Relaxed structures from a DFT study of the reaction Si2H6(g) → Si2H5* + H* (dissociative adsorption; Si2H5 goes to the Ge atom and H to the Sn atom) at the two atoms of one dimer (bare Ge and bare Sn) on otherwise H-covered Ge(001)-2×1

They can include metastable forms and reference structures, such as a clean host or a free molecule. Learned potentials proposed many of the starting structures, and made any amorphous part.

A slab (Ge111H52Si2Sn), relaxed in r2SCAN+rVV10 with the first 64 atoms held:
166
Lattice="16.001 0 0 0 16.001 0 0 0 27.5" pbc="T T F"
H 2 0.829 6
H 6 0.829 6
H 10.001 0.829 6
H 14.001 0.829 6
H 2 3.171 6
H 6 3.171 6
H 10.001 3.171 6
H 14.001 3.171 6
H 2 4.829 6
H 6 4.829 6
H 10.001 4.829 6
H 14.001 4.829 6
H 2 7.171 6
H 6 7.171 6
H 10.001 7.171 6
H 14.001 7.171 6
H 2 8.83 6
H 6 8.83 6
H 10.001 8.83 6
H 14.001 8.83 6
H 2 11.172 6
H 6 11.172 6
H 10.001 11.172 6
H 14.001 11.172 6
H 2 12.83 6
H 6 12.83 6
H 10.001 12.83 6
H 14.001 12.83 6
H 2 15.172 6
H 6 15.172 6
H 10.001 15.172 6
H 14.001 15.172 6
Ge 2 2 7
Ge 6 2 7
Ge 10.001 2 7
Ge 14.001 2 7
Ge 2 6 7
Ge 6 6 7
Ge 10.001 6 7
Ge 14.001 6 7
Ge 2 10.001 7
Ge 6 10.001 7
Ge 10.001 10.001 7
Ge 14.001 10.001 7
Ge 2 14.001 7
Ge 6 14.001 7
Ge 10.001 14.001 7
Ge 14.001 14.001 7
Ge 0 2 8.414
Ge 4 2 8.414
Ge 8.001 2 8.414
Ge 12.001 2 8.414
Ge 0 6 8.414
Ge 4 6 8.414
Ge 8.001 6 8.414
Ge 12.001 6 8.414
Ge 0 10.001 8.414
Ge 4 10.001 8.414
Ge 8.001 10.001 8.414
Ge 12.001 10.001 8.414
Ge 0 14.001 8.414
Ge 4 14.001 8.414
Ge 8.001 14.001 8.414
Ge 12.001 14.001 8.414
Ge 4.031 0 9.822
Ge 7.967 0 9.819
Ge 12.038 0 9.819
Ge 15.973 0 9.819
Ge 4.027 3.999 9.82
Ge 7.97 4.003 9.826
Ge 12.028 4.004 9.827
Ge 15.967 4 9.82
Ge 4.029 8 9.821
Ge 7.976 8.001 9.825
Ge 12.045 8 9.824
Ge 15.965 8.001 9.824
Ge 4.027 12.001 9.82
Ge 7.97 11.998 9.826
Ge 12.028 11.997 9.827
Ge 15.967 12.002 9.82
Ge 2.001 0 11.15
Ge 10.003 0 11.134
Ge 1.997 3.999 11.147
Ge 1.998 8.001 11.147
Ge 1.998 12.002 11.147
Ge 9.995 4.009 11.166
Ge 10.011 8 11.151
Ge 9.995 11.991 11.166
Ge 6 0 11.318
Ge 14.008 0 11.314
Ge 5.995 3.994 11.314
Ge 14.002 4.001 11.319
Ge 6.002 8.001 11.313
Ge 14.006 8 11.336
Ge 5.995 12.007 11.314
Ge 14.002 12 11.319
Ge 2.001 2.001 12.512
Ge 10.006 1.993 12.503
Ge 1.999 6 12.509
Ge 10.053 6.025 12.545
Ge 1.999 10.001 12.509
Ge 10.054 9.976 12.546
Ge 2.001 14 12.512
Ge 10.006 14.008 12.503
Ge 6 1.999 12.782
Ge 14.004 1.997 12.774
Ge 5.984 5.999 12.769
Ge 13.989 5.989 12.79
Ge 5.984 10.002 12.769
Ge 13.989 10.011 12.789
Ge 6 14.002 12.782
Ge 14.004 14.004 12.774
Ge 0.117 2 14.071
Ge 3.883 2 14.072
Ge 8.124 1.994 14.058
Ge 11.889 1.988 14.06
Ge 0.112 5.995 14.06
Ge 3.875 5.998 14.075
Ge 8.089 5.969 14.079
Ge 11.915 6.057 14.143
Ge 11.916 9.944 14.144
Ge 0.112 10.006 14.06
Ge 3.875 10.003 14.076
Ge 8.089 10.032 14.079
Ge 0.117 14.001 14.07
Ge 3.883 14.001 14.072
Ge 8.124 14.007 14.058
Ge 11.889 14.014 14.059
Ge 9.018 8 15.049
Ge 0.752 0 15.331
Ge 3.247 0 15.333
Ge 8.759 0 15.329
Ge 11.254 0 15.327
Ge 0.75 4.002 15.33
Ge 3.245 3.998 15.336
Ge 8.796 3.977 15.322
Ge 11.291 3.995 15.304
Ge 0.73 8.001 15.319
Ge 3.221 8 15.324
Ge 0.75 11.999 15.33
Ge 3.245 12.003 15.336
Ge 8.797 12.024 15.322
Ge 11.292 12.006 15.303
Sn 11.577 8.001 15.998
H 5.957 6.256 16.347
H 5.955 9.74 16.344
H 0.218 -0.001 16.774
H 3.784 0.001 16.775
H 8.218 0 16.769
H 11.79 0 16.768
H 0.214 4.002 16.773
H 3.785 4.004 16.777
H 8.228 3.978 16.752
H 11.785 3.959 16.762
H 0.203 8 16.764
H 3.739 8 16.779
H 0.214 11.997 16.772
H 3.785 11.999 16.777
H 8.231 12.021 16.752
H 11.786 12.044 16.761
Si 6.444 6.823 17.631
Si 6.428 9.176 17.635
H 7.833 6.34 17.853
H 7.806 9.679 17.881
H 5.584 6.314 18.73
H 5.542 9.67 18.72

A slab (Ge111H52Si2Sn), relaxed in r2SCAN+rVV10 with the first 64 atoms held:
166
Lattice="16.001 0 0 0 16.001 0 0 0 27.5" pbc="T T F"
H 2 0.829 6
H 6 0.829 6
H 10.001 0.829 6
H 14.001 0.829 6
H 2 3.171 6
H 6 3.171 6
H 10.001 3.171 6
H 14.001 3.171 6
H 2 4.829 6
H 6 4.829 6
H 10.001 4.829 6
H 14.001 4.829 6
H 2 7.171 6
H 6 7.171 6
H 10.001 7.171 6
H 14.001 7.171 6
H 2 8.83 6
H 6 8.83 6
H 10.001 8.83 6
H 14.001 8.83 6
H 2 11.172 6
H 6 11.172 6
H 10.001 11.172 6
H 14.001 11.172 6
H 2 12.83 6
H 6 12.83 6
H 10.001 12.83 6
H 14.001 12.83 6
H 2 15.172 6
H 6 15.172 6
H 10.001 15.172 6
H 14.001 15.172 6
Ge 2 2 7
Ge 6 2 7
Ge 10.001 2 7
Ge 14.001 2 7
Ge 2 6 7
Ge 6 6 7
Ge 10.001 6 7
Ge 14.001 6 7
Ge 2 10.001 7
Ge 6 10.001 7
Ge 10.001 10.001 7
Ge 14.001 10.001 7
Ge 2 14.001 7
Ge 6 14.001 7
Ge 10.001 14.001 7
Ge 14.001 14.001 7
Ge 0 2 8.414
Ge 4 2 8.414
Ge 8.001 2 8.414
Ge 12.001 2 8.414
Ge 0 6 8.414
Ge 4 6 8.414
Ge 8.001 6 8.414
Ge 12.001 6 8.414
Ge 0 10.001 8.414
Ge 4 10.001 8.414
Ge 8.001 10.001 8.414
Ge 12.001 10.001 8.414
Ge 0 14.001 8.414
Ge 4 14.001 8.414
Ge 8.001 14.001 8.414
Ge 12.001 14.001 8.414
Ge 4.03 0 9.822
Ge 7.968 0 9.819
Ge 12.036 -0.001 9.819
Ge 15.971 0 9.82
Ge 4.026 3.999 9.819
Ge 7.975 4.003 9.827
Ge 12.031 4.003 9.827
Ge 15.966 4 9.822
Ge 4.027 8 9.82
Ge 7.977 8 9.824
Ge 12.041 8 9.825
Ge 15.963 8 9.825
Ge 4.026 12.002 9.818
Ge 7.974 11.998 9.826
Ge 12.031 11.999 9.826
Ge 15.966 12.002 9.821
Ge 1.999 0.001 11.149
Ge 1.997 4.001 11.148
Ge 1.997 8.001 11.148
Ge 1.997 12.002 11.147
Ge 10.001 15.998 11.137
Ge 10.003 4.01 11.167
Ge 10.009 7.998 11.153
Ge 10.001 11.991 11.165
Ge 5.999 -0.001 11.316
Ge 14.006 0 11.317
Ge 5.996 3.993 11.31
Ge 14.001 4.005 11.324
Ge 6 8 11.308
Ge 14.002 7.999 11.337
Ge 5.995 12.01 11.309
Ge 14.002 11.998 11.321
Ge 1.998 2.001 12.512
Ge 10.006 1.992 12.503
Ge 1.997 6.001 12.512
Ge 10.05 6.019 12.547
Ge 1.996 10.001 12.51
Ge 10.05 9.979 12.54
Ge 1.998 14.001 12.511
Ge 10.003 14.005 12.509
Ge 5.997 1.998 12.777
Ge 14.001 1.999 12.777
Ge 5.982 5.998 12.761
Ge 13.98 5.993 12.799
Ge 5.978 10.005 12.756
Ge 13.982 10.009 12.793
Ge 5.999 14.002 12.781
Ge 13.999 14.003 12.777
Ge 8.091 10.043 14.041
Ge 0.116 2.001 14.072
Ge 3.882 1.999 14.07
Ge 8.119 1.991 14.053
Ge 11.884 1.987 14.065
Ge 0.112 6 14.066
Ge 3.88 6 14.072
Ge 8.095 5.97 14.053
Ge 11.905 9.934 14.145
Ge 0.11 10.003 14.064
Ge 3.877 10.005 14.069
Ge 0.115 14.001 14.07
Ge 3.881 14.002 14.069
Ge 8.119 14.005 14.066
Ge 11.885 14.01 14.067
Ge 11.902 6.071 14.157
Ge 8.937 8.013 15.113
Ge 0.751 0 15.331
Ge 3.246 0 15.332
Ge 8.756 0.002 15.33
Ge 11.251 -0.001 15.329
Ge 0.752 4.004 15.332
Ge 3.249 3.999 15.333
Ge 8.781 3.979 15.314
Ge 11.282 3.997 15.304
Ge 0.746 8.002 15.325
Ge 3.242 8.003 15.327
Ge 0.749 11.999 15.329
Ge 3.245 12.004 15.331
Ge 8.786 12.012 15.323
Ge 11.283 11.998 15.303
Sn 11.55 8.012 16.016
H 8.195 3.965 16.741
H 7.781 8.216 16.7
H 0.219 -0.001 16.775
H 3.784 0 16.774
H 8.212 0.007 16.77
H 11.784 0.001 16.773
H 0.221 4.001 16.776
H 3.793 4.002 16.774
H 11.768 3.953 16.766
H 0.22 8.002 16.772
H 3.778 8.007 16.772
H 0.218 12 16.773
H 3.785 12 16.773
H 8.22 11.988 16.755
H 11.771 12.032 16.764
H 6.299 6.321 16.895
Si 7.18 7.207 17.692
H 9.92 5.583 17.905
H 6.363 8.065 18.589
Si 8.917 6.143 18.839
H 8.325 5.058 19.662
H 9.561 7.146 19.723

A slab (Ge111H52Si2Sn), relaxed in r2SCAN+rVV10 with the first 64 atoms held:
166
Lattice="16.001 0 0 0 16.001 0 0 0 27.5" pbc="T T F"
H 2 0.829 6
H 6 0.829 6
H 10.001 0.829 6
H 14.001 0.829 6
H 2 3.171 6
H 6 3.171 6
H 10.001 3.171 6
H 14.001 3.171 6
H 2 4.829 6
H 6 4.829 6
H 10.001 4.829 6
H 14.001 4.829 6
H 2 7.171 6
H 6 7.171 6
H 10.001 7.171 6
H 14.001 7.171 6
H 2 8.83 6
H 6 8.83 6
H 10.001 8.83 6
H 14.001 8.83 6
H 2 11.172 6
H 6 11.172 6
H 10.001 11.172 6
H 14.001 11.172 6
H 2 12.83 6
H 6 12.83 6
H 10.001 12.83 6
H 14.001 12.83 6
H 2 15.172 6
H 6 15.172 6
H 10.001 15.172 6
H 14.001 15.172 6
Ge 2 2 7
Ge 6 2 7
Ge 10.001 2 7
Ge 14.001 2 7
Ge 2 6 7
Ge 6 6 7
Ge 10.001 6 7
Ge 14.001 6 7
Ge 2 10.001 7
Ge 6 10.001 7
Ge 10.001 10.001 7
Ge 14.001 10.001 7
Ge 2 14.001 7
Ge 6 14.001 7
Ge 10.001 14.001 7
Ge 14.001 14.001 7
Ge 0 2 8.414
Ge 4 2 8.414
Ge 8.001 2 8.414
Ge 12.001 2 8.414
Ge 0 6 8.414
Ge 4 6 8.414
Ge 8.001 6 8.414
Ge 12.001 6 8.414
Ge 0 10.001 8.414
Ge 4 10.001 8.414
Ge 8.001 10.001 8.414
Ge 12.001 10.001 8.414
Ge 0 14.001 8.414
Ge 4 14.001 8.414
Ge 8.001 14.001 8.414
Ge 12.001 14.001 8.414
Ge 4.031 0 9.822
Ge 7.968 0 9.82
Ge 12.035 0 9.82
Ge 15.971 0 9.82
Ge 4.026 3.999 9.819
Ge 7.974 4.003 9.826
Ge 12.03 4.003 9.827
Ge 15.966 4 9.821
Ge 4.027 8 9.82
Ge 7.977 8 9.824
Ge 12.04 8 9.825
Ge 15.963 8.001 9.824
Ge 4.027 12.002 9.819
Ge 7.974 11.999 9.826
Ge 12.031 12 9.825
Ge 15.967 12.002 9.821
Ge 2 0 11.148
Ge 10.001 0.001 11.14
Ge 1.997 4 11.147
Ge 1.997 8.001 11.147
Ge 1.998 12.002 11.147
Ge 10 4.012 11.168
Ge 10.008 8.001 11.154
Ge 10.003 11.994 11.163
Ge 6 0 11.319
Ge 14.005 0 11.317
Ge 5.996 3.992 11.311
Ge 14.001 4.004 11.321
Ge 6.001 8 11.31
Ge 14.003 8.001 11.335
Ge 5.996 12.01 11.31
Ge 14.002 11.999 11.32
Ge 1.998 2.001 12.512
Ge 10.004 1.996 12.508
Ge 1.995 6 12.509
Ge 10.044 6.022 12.548
Ge 1.997 10.001 12.509
Ge 10.048 9.985 12.539
Ge 1.999 14.001 12.511
Ge 10.005 14.006 12.508
Ge 5.999 1.999 12.782
Ge 14.001 1.999 12.776
Ge 5.98 5.996 12.762
Ge 13.982 5.992 12.793
Ge 5.981 10.005 12.76
Ge 13.984 10.01 12.791
Ge 6 14.002 12.782
Ge 14 14.003 12.776
Ge 8.096 10.041 14.046
Ge 0.116 2.001 14.07
Ge 3.881 1.999 14.071
Ge 8.121 1.994 14.065
Ge 11.886 1.989 14.065
Ge 0.11 6 14.065
Ge 3.876 5.998 14.069
Ge 8.089 5.96 14.06
Ge 11.905 6.067 14.146
Ge 11.906 9.938 14.14
Ge 0.111 10.003 14.063
Ge 3.878 10.003 14.07
Ge 0.116 14.001 14.07
Ge 3.881 14.002 14.069
Ge 8.121 14.005 14.066
Ge 11.886 14.011 14.067
Ge 8.934 8.003 15.108
Ge 0.751 0 15.33
Ge 3.246 0 15.332
Ge 8.758 -0.001 15.333
Ge 11.253 0.001 15.33
Ge 0.75 4.003 15.33
Ge 3.245 3.999 15.332
Ge 8.79 3.983 15.328
Ge 11.288 4.001 15.304
Ge 0.747 8.001 15.325
Ge 3.244 8.001 15.326
Ge 0.75 11.999 15.328
Ge 3.245 12.003 15.331
Ge 8.786 12.013 15.325
Ge 11.284 11.999 15.304
Sn 11.555 8.006 15.997
H 7.73 7.971 16.665
H 0.218 -0.001 16.774
H 3.784 0 16.774
H 8.217 0 16.774
H 11.786 0.003 16.773
H 0.218 4.001 16.774
H 3.786 4.005 16.773
H 8.227 3.994 16.762
H 11.783 3.962 16.763
H 0.218 8.002 16.77
H 3.784 8.001 16.769
H 0.219 11.999 16.773
H 3.784 12 16.773
H 8.22 11.994 16.757
H 11.775 12.032 16.764
Si 8.085 8.299 18.125
H 8.972 9.483 18.093
H 9.988 5.756 18.159
H 6.771 8.669 18.714
Si 9.015 6.379 19.085
H 7.914 5.428 19.377
H 9.688 6.761 20.352
